Relaxed crystal structures

Ni2PdSnO5 (Pmm2), relaxed in r2SCAN+U+rVV10:
{"group": "Pmm2", "cell": {"a": 3.777, "b": 8.736, "c": 3.162}, "sites": [["Ni", "2g", 0, 0.2605, 0], ["Pd", "1c", 0.5, 0, 0.4966], ["Sn", "1d", 0.5, 0.5, 0.4993], ["O", "1b", 0, 0.5, 0.3995], ["O", "2g", 0, 0.1364, 0.5005], ["O", "2h", 0.5, 0.3403, 0.9822]]}

Ni2PdSnO5 (Cm), relaxed in r2SCAN+U+rVV10:
{"group": "Cm", "cell": {"a": 9.792, "b": 3.014, "c": 7.788, "beta": 105.49}, "sites": [["Sn", "2a", 0.2, 0, 0.812], ["Ni", "2a", 0.43, 0, 0.6093], ["Ni", "2a", 0.6555, 0, 0.4471], ["Pd", "2a", 0.8122, 0, 0.2055], ["O", "2a", 0.0756, 0.5, 0.8478], ["O", "2a", 0.3013, 0.5, 0.691], ["O", "2a", 0.5575, 0.5, 0.544], ["O", "2a", 0.7784, 0.5, 0.3765], ["O", "2a", 0.8445, 0.5, 0.0514]]}

Ni3SnO5 (Cm), relaxed in r2SCAN+U+rVV10:
{"group": "Cm", "cell": {"a": 9.942, "b": 3.041, "c": 7.467, "beta": 121.66}, "sites": [["Sn", "2a", 0.2, 0, 0.812], ["Ni", "2a", 0.3848, 0, 0.5943], ["Ni", "2a", 0.5714, 0, 0.3734], ["Ni", "2a", 0.7605, 0, 0.2014], ["O", "2a", 0.0905, 0.5, 0.8739], ["O", "2a", 0.2753, 0.5, 0.6896], ["O", "2a", 0.4878, 0.5, 0.5096], ["O", "2a", 0.6841, 0.5, 0.3179], ["O", "2a", 0.8568, 0.5, 0.1203]]}

NiPd3O4 (P2/m), relaxed in r2SCAN+U+rVV10:
{"group": "P2/m", "cell": {"a": 5.14, "b": 2.975, "c": 6.279, "beta": 105.86}, "sites": [["Ni", "1a", 0, 0, 0], ["Pd", "1e", 0.5, 0.5, 0], ["Pd", "1g", 0.5, 0, 0.5], ["Pd", "1f", 0, 0.5, 0.5], ["O", "2m", 0.3921, 0, 0.1739], ["O", "2n", 0.892, 0.5, 0.173]]}

Ni2PdSnO5 (Pm), relaxed in r2SCAN+U+rVV10:
{"group": "Pm", "cell": {"a": 4.986, "b": 3.072, "c": 51.224, "beta": 89.96}, "sites": [["Ni", "1a", 0.667, 0, 0.02], ["Ni", "1b", 0.1679, 0.5, 0.02], ["Ni", "1a", -0.0026, 0, 0.0671], ["Ni", "1b", 0.4974, 0.5, 0.0671], ["Ni", "1a", 0.3249, 0, 0.1137], ["Ni", "1b", 0.8248, 0.5, 0.1137], ["Ni", "1a", 0.6522, 0, 0.1604], ["Ni", "1b", 0.152, 0.5, 0.1603], ["Ni", "1a", -0.0199, 0, 0.2071], ["Ni", "1b", 0.4787, 0.5, 0.2068], ["Ni", "1a", 0.3032, 0, 0.2547], ["Ni", "1b", 0.8105, 0.5, 0.2526], ["Ni", "1a", 0.3093, 0, 0.671], ["Ni", "1b", 0.8013, 0.5, 0.6695], ["Ni", "1a", -0.0154, 0, 0.7861], ["Ni", "1a", 0.6636, 0, 0.9042], ["Sn", "1a", 0.6832, 0, 0.3025], ["Sn", "1b", 0.1793, 0.5, 0.3474], ["Sn", "1a", 0.6807, 0, 0.393], ["Sn", "1b", 0.1797, 0.5, 0.4387], ["Sn", "1a", 0.6796, 0, 0.4843], ["Sn", "1b", 0.1796, 0.5, 0.53], ["Sn", "1a", 0.678, 0, 0.5756], ["Sn", "1b", 0.1801, 0.5, 0.6207], ["Pd", "1a", 0.6405, 0, 0.7271], ["Pd", "1b", 0.1475, 0.5, 0.7272], ["Pd", "1b", 0.4852, 0.5, 0.7862], ["Pd", "1a", 0.324, 0, 0.8451], ["Pd", "1b", 0.8238, 0.5, 0.8451], ["Pd", "1b", 0.1629, 0.5, 0.9041], ["Pd", "1a", 0.0113, 0, 0.9633], ["Pd", "1b", 0.4981, 0.5, 0.963], ["O", "1a", 0.0033, 0, 0.0009], ["O", "1b", 0.5086, 0.5, 0.0007], ["O", "1a", 0.337, 0, 0.0439], ["O", "1b", 0.834, 0.5, 0.0439], ["O", "1a", 0.6614, 0, 0.0905], ["O", "1b", 0.1612, 0.5, 0.0905], ["O", "1a", -0.0118, 0, 0.137], ["O", "1b", 0.4889, 0.5, 0.1371], ["O", "1a", 0.3145, 0, 0.1835], ["O", "1b", 0.8172, 0.5, 0.1838], ["O", "1a", 0.6349, 0, 0.2301], ["O", "1b", 0.1508, 0.5, 0.2304], ["O", "1a", -0.0418, 0, 0.2737], ["O", "1b", 0.4988, 0.5, 0.28], ["O", "1a", 0.3545, 0, 0.3274], ["O", "1b", 0.8505, 0.5, 0.3226], ["O", "1a", 1.0031, 0, 0.3671], ["O", "1b", 0.4996, 0.5, 0.3736], ["O", "1a", 0.3627, 0, 0.4195], ["O", "1b", 0.8612, 0.5, 0.4123], ["O", "1a", 0.9973, 0, 0.4579], ["O", "1b", 0.4968, 0.5, 0.4652], ["O", "1a", 0.3611, 0, 0.5108], ["O", "1b", 0.8617, 0.5, 0.5036], ["O", "1a", 0.9987, 0, 0.5495], ["O", "1b", 0.5008, 0.5, 0.5561], ["O", "1a", 0.3519, 0, 0.6008], ["O", "1b", 0.8534, 0.5, 0.5957], ["O", "1a", 0.0017, 0, 0.6431], ["O", "1b", 0.4556, 0.5, 0.6499], ["O", "1a", 0.6522, 0, 0.6893], ["O", "1b", 0.14, 0.5, 0.6893], ["O", "1a", 0.6436, 0, 0.7657], ["O", "1b", 0.1431, 0.5, 0.7657], ["O", "1a", 0.325, 0, 0.8067], ["O", "1b", 0.8274, 0.5, 0.8066], ["O", "1a", 0.323, 0, 0.8836], ["O", "1b", 0.8202, 0.5, 0.8837], ["O", "1a", 0.0047, 0, 0.9246], ["O", "1b", 0.5054, 0.5, 0.9245]]}

Ni2PdSnO5 (P1), relaxed in r2SCAN+U+rVV10:
{"group": "P1", "cell": {"a": 5.075, "b": 3.077, "c": 50.492, "alpha": 90.09, "beta": 90.17, "gamma": 89.77}, "sites": [["Ni", "1a", 0.34, 0, 0.0202], ["Ni", "1a", 0.84, 0.506, 0.0206], ["Ni", "1a", 0.6741, 0.0008, 0.0678], ["Ni", "1a", 0.1744, 0.4998, 0.0678], ["Ni", "1a", 1.0058, 0.0011, 0.1147], ["Ni", "1a", 0.5059, 0.5012, 0.1147], ["Ni", "1a", 0.3373, 0.0022, 0.1615], ["Ni", "1a", 0.8372, 0.5021, 0.1615], ["Ni", "1a", 0.6688, 0.0031, 0.2084], ["Ni", "1a", 0.1686, 0.5031, 0.2083], ["Ni", "1a", 1.0009, 0.004, 0.2553], ["Ni", "1a", 0.4994, 0.5041, 0.2551], ["Ni", "1a", 0.327, 0.0049, 0.3033], ["Ni", "1a", 0.8362, 0.5052, 0.301], ["Ni", "1a", 0.3411, 0.009, 0.7222], ["Ni", "1a", 0.8329, 0.5426, 0.7169], ["Sn", "1a", 0.7124, 0.0073, 0.3513], ["Sn", "1a", 0.2103, 0.5082, 0.3963], ["Sn", "1a", 0.7132, 0.0094, 0.4419], ["Sn", "1a", 0.2139, 0.5106, 0.4876], ["Sn", "1a", 0.7155, 0.0117, 0.5333], ["Sn", "1a", 0.2169, 0.513, 0.579], ["Sn", "1a", 0.7172, 0.014, 0.6247], ["Sn", "1a", 0.2198, 0.515, 0.6698], ["Pd", "1a", 0.9189, 0.2464, 0.7687], ["Pd", "1a", 0.4175, 0.7488, 0.8011], ["Pd", "1a", 0.9174, 0.2498, 0.831], ["Pd", "1a", 0.418, 0.7511, 0.862], ["Pd", "1a", 0.9189, 0.2519, 0.8934], ["Pd", "1a", 0.4196, 0.7534, 0.9201], ["Pd", "1a", 0.6851, 0.1134, 0.9634], ["Pd", "1a", 0.1578, 0.3957, 0.9634], ["O", "1a", 0.6776, 0.0162, 0.0012], ["O", "1a", 0.1726, 0.4986, 0.0012], ["O", "1a", 0.0099, -0.0065, 0.0445], ["O", "1a", 0.511, 0.5001, 0.0444], ["O", "1a", 0.3402, 0.001, 0.0913], ["O", "1a", 0.8403, 0.5005, 0.0913], ["O", "1a", 0.6715, 0.0017, 0.1381], ["O", "1a", 0.1718, 0.5017, 0.1381], ["O", "1a", 1.0025, 0.0026, 0.185], ["O", "1a", 0.5036, 0.5026, 0.185], ["O", "1a", 0.3329, 0.0036, 0.2316], ["O", "1a", 0.836, 0.5037, 0.232], ["O", "1a", 0.6568, 0.0046, 0.2785], ["O", "1a", 0.1743, 0.5045, 0.2788], ["O", "1a", 0.9841, 0.0051, 0.3223], ["O", "1a", 0.5293, 0.5074, 0.3286], ["O", "1a", 0.3836, 0.0072, 0.376], ["O", "1a", 0.8798, 0.5071, 0.3717], ["O", "1a", 0.0369, 0.0092, 0.4162], ["O", "1a", 0.5333, 0.5094, 0.4223], ["O", "1a", 0.3939, 0.0095, 0.4682], ["O", "1a", 0.892, 0.5094, 0.4615], ["O", "1a", 1.0348, 0.0116, 0.5071], ["O", "1a", 0.5345, 0.5118, 0.5139], ["O", "1a", 0.3956, 0.0119, 0.5596], ["O", "1a", 0.8958, 0.5117, 0.5528], ["O", "1a", 1.0387, 0.0139, 0.5987], ["O", "1a", 0.5404, 0.5142, 0.605], ["O", "1a", 0.3949, 0.0153, 0.6501], ["O", "1a", 0.8932, 0.5138, 0.6448], ["O", "1a", 0.041, 0.0131, 0.692], ["O", "1a", 0.4805, 0.5308, 0.7003], ["O", "1a", 0.6941, 0.0546, 0.7386], ["O", "1a", 0.1575, 0.4565, 0.74], ["O", "1a", 0.6687, 0.2356, 0.8004], ["O", "1a", 0.1665, 0.262, 0.8006], ["O", "1a", 0.6698, 0.2479, 0.8622], ["O", "1a", 0.1662, 0.2542, 0.8622], ["O", "1a", 0.6685, 0.2457, 0.9231], ["O", "1a", 0.1711, 0.2613, 0.9231]]}

Ni2PdSnO5 (P1), relaxed in r2SCAN+U+rVV10:
{"group": "P1", "cell": {"a": 5.215, "b": 3.129, "c": 12.729, "alpha": 90.75, "beta": 87.83, "gamma": 90.73}, "sites": [["Ni", "1a", 0.675, 0, 0.087], ["Ni", "1a", 0.5202, 0.5506, 0.501], ["Ni", "1a", 0.8424, 0.5509, 0.6804], ["Ni", "1a", 0.3306, -0.0445, 0.7444], ["Sn", "1a", 0.1768, 0.5276, 0.0878], ["Sn", "1a", 1.0235, 0.0397, 0.4763], ["Pd", "1a", 0.5973, 0.2828, 0.2877], ["Pd", "1a", 0.7586, 0.2642, 0.8865], ["O", "1a", 1.0188, 0.0289, 1.0031], ["O", "1a", 0.5229, 0.5017, 1.0069], ["O", "1a", 0.3342, 0.0452, 0.1756], ["O", "1a", 0.8252, 0.5137, 0.1689], ["O", "1a", 0.8479, 0.5188, 0.3998], ["O", "1a", 0.3832, 0.0533, 0.4132], ["O", "1a", 0.1581, 0.5586, 0.5711], ["O", "1a", 0.7047, 0.0414, 0.5794], ["O", "1a", 0.5263, 0.4652, 0.7742], ["O", "1a", -0.0189, 0.0609, 0.7632]]}

Ni2PdSnO5 (P21), relaxed in r2SCAN+U+rVV10:
{"group": "P2_1", "cell": {"a": 5.189, "b": 6.242, "c": 12.649, "beta": 91.43}, "sites": [["Ni", "2a", 0.0002, 0, 0.0007], ["Ni", "2a", 0.1583, 0.2162, 0.4068], ["Ni", "2a", 0.1602, 0.7305, 0.4103], ["Ni", "2a", 0.3508, 0.4934, 0.6165], ["Pd", "2a", 0.0763, 0.3607, 0.201], ["Pd", "2a", 0.0781, 0.8645, 0.2033], ["Sn", "2a", 0.34, 0.9953, 0.6161], ["Sn", "2a", 0.499, 0.2358, 0.9989], ["O", "2a", 0.0274, 0.9798, 0.5081], ["O", "2a", 0.153, 0.2457, 0.9175], ["O", "2a", 0.1529, 0.7473, 0.9183], ["O", "2a", 0.169, 0.7439, 0.6848], ["O", "2a", 0.1695, 0.2552, 0.6806], ["O", "2a", 0.2991, 0.4725, 0.3265], ["O", "2a", 0.2991, 0.969, 0.3254], ["O", "2a", 0.3384, 0.4802, 0.0869], ["O", "2a", 0.3401, 0.9821, 0.0866], ["O", "2a", 0.4998, 0.7088, 0.5011]]}

Ni2PdSnO5 (Pm), relaxed in r2SCAN+U+rVV10:
{"group": "Pm", "cell": {"a": 5.019, "b": 3.092, "c": 50.289, "beta": 89.82}, "sites": [["Ni", "1a", 0, 0, 0.021], ["Ni", "1a", 0.3349, 0, 0.0707], ["Ni", "1b", 0.8376, 0.5, 0.0711], ["Ni", "1a", 0.6635, 0, 0.118], ["Ni", "1b", 0.1643, 0.5, 0.1181], ["Ni", "1a", 0.9907, 0, 0.1652], ["Ni", "1b", 0.4908, 0.5, 0.1652], ["Ni", "1a", 0.3177, 0, 0.2124], ["Ni", "1b", 0.8176, 0.5, 0.2124], ["Ni", "1a", 0.6447, 0, 0.2596], ["Ni", "1b", 0.1444, 0.5, 0.2596], ["Ni", "1a", 0.9722, 0, 0.3069], ["Ni", "1b", 0.4708, 0.5, 0.3067], ["Ni", "1a", 0.2946, 0, 0.3552], ["Ni", "1b", 0.8026, 0.5, 0.3529], ["Ni", "1b", 0.809, 0.5, 0.7778], ["Sn", "1a", 0.6744, 0, 0.4036], ["Sn", "1b", 0.1697, 0.5, 0.449], ["Sn", "1a", 0.6695, 0, 0.495], ["Sn", "1b", 0.1676, 0.5, 0.5412], ["Sn", "1a", 0.6663, 0, 0.5873], ["Sn", "1b", 0.1646, 0.5, 0.6335], ["Sn", "1a", 0.6632, 0, 0.6797], ["Sn", "1b", 0.1608, 0.5, 0.7255], ["Pd", "1b", 0.5034, 0.5, 0.0214], ["Pd", "1a", 0.3124, 0, 0.7788], ["Pd", "1a", 0.6792, 0, 0.838], ["Pd", "1b", 0.1644, 0.5, 0.8382], ["Pd", "1a", 1.0005, 0, 0.8998], ["Pd", "1b", 0.5021, 0.5, 0.8995], ["Pd", "1a", 0.331, 0, 0.9609], ["Pd", "1b", 0.8308, 0.5, 0.9616], ["O", "1a", 0.3313, 0, -0.0002], ["O", "1b", 0.8388, 0.5, 0.0012], ["O", "1a", 0.682, 0, 0.0485], ["O", "1b", 0.1724, 0.5, 0.0467], ["O", "1a", 0.0011, 0, 0.0944], ["O", "1b", 0.4997, 0.5, 0.0944], ["O", "1a", 0.3273, 0, 0.1416], ["O", "1b", 0.8271, 0.5, 0.1415], ["O", "1a", 0.654, 0, 0.1887], ["O", "1b", 0.1541, 0.5, 0.1888], ["O", "1a", 0.9805, 0, 0.2359], ["O", "1b", 0.4814, 0.5, 0.236], ["O", "1a", 0.3064, 0, 0.2829], ["O", "1b", 0.8094, 0.5, 0.2833], ["O", "1a", 0.6263, 0, 0.3301], ["O", "1b", 0.1428, 0.5, 0.3305], ["O", "1a", 0.9488, 0, 0.3742], ["O", "1b", 0.4918, 0.5, 0.3806], ["O", "1a", 0.3446, 0, 0.4286], ["O", "1b", 0.8416, 0.5, 0.4238], ["O", "1a", -0.0072, 0, 0.4688], ["O", "1b", 0.4897, 0.5, 0.4754], ["O", "1a", 0.3504, 0, 0.5218], ["O", "1b", 0.8494, 0.5, 0.5145], ["O", "1a", 0.985, 0, 0.5606], ["O", "1b", 0.484, 0.5, 0.5681], ["O", "1a", 0.3482, 0, 0.6143], ["O", "1b", 0.8476, 0.5, 0.6068], ["O", "1a", 0.9828, 0, 0.6532], ["O", "1b", 0.4816, 0.5, 0.6605], ["O", "1a", 0.3451, 0, 0.7065], ["O", "1b", 0.8425, 0.5, 0.6995], ["O", "1a", 0.9777, 0, 0.747], ["O", "1b", 0.454, 0.5, 0.7556], ["O", "1a", 0.684, 0, 0.7987], ["O", "1b", 0.1491, 0.5, 0.7987], ["O", "1a", 0.6671, 0, 0.8774], ["O", "1b", 0.1608, 0.5, 0.8773], ["O", "1a", 0.3358, 0, 0.9216], ["O", "1b", 0.8424, 0.5, 0.9223]]}

Ni2PdSnO5 (C2/c), relaxed in r2SCAN+U+rVV10:
{"group": "C2/c", "cell": {"a": 26.913, "b": 5.052, "c": 5.753, "beta": 94.43}, "sites": [["Ni", "8f", 0.1066, 0.2441, 0.0476], ["Ni", "8f", 0.1061, 0.247, 0.5284], ["Pd", "4e", 0, 0.0027, 0.25], ["Pd", "4e", 0, 0.5031, 0.25], ["Sn", "8f", 0.2028, 0.2454, 0.8146], ["O", "8f", 0.0502, 0.4987, 0.0182], ["O", "8f", 0.0756, -0.0011, 0.7768], ["O", "8f", 0.1373, 0.4634, 0.8003], ["O", "8f", 0.1683, 0.0079, 0.5544], ["O", "8f", 0.233, 0.4647, 0.107]]}
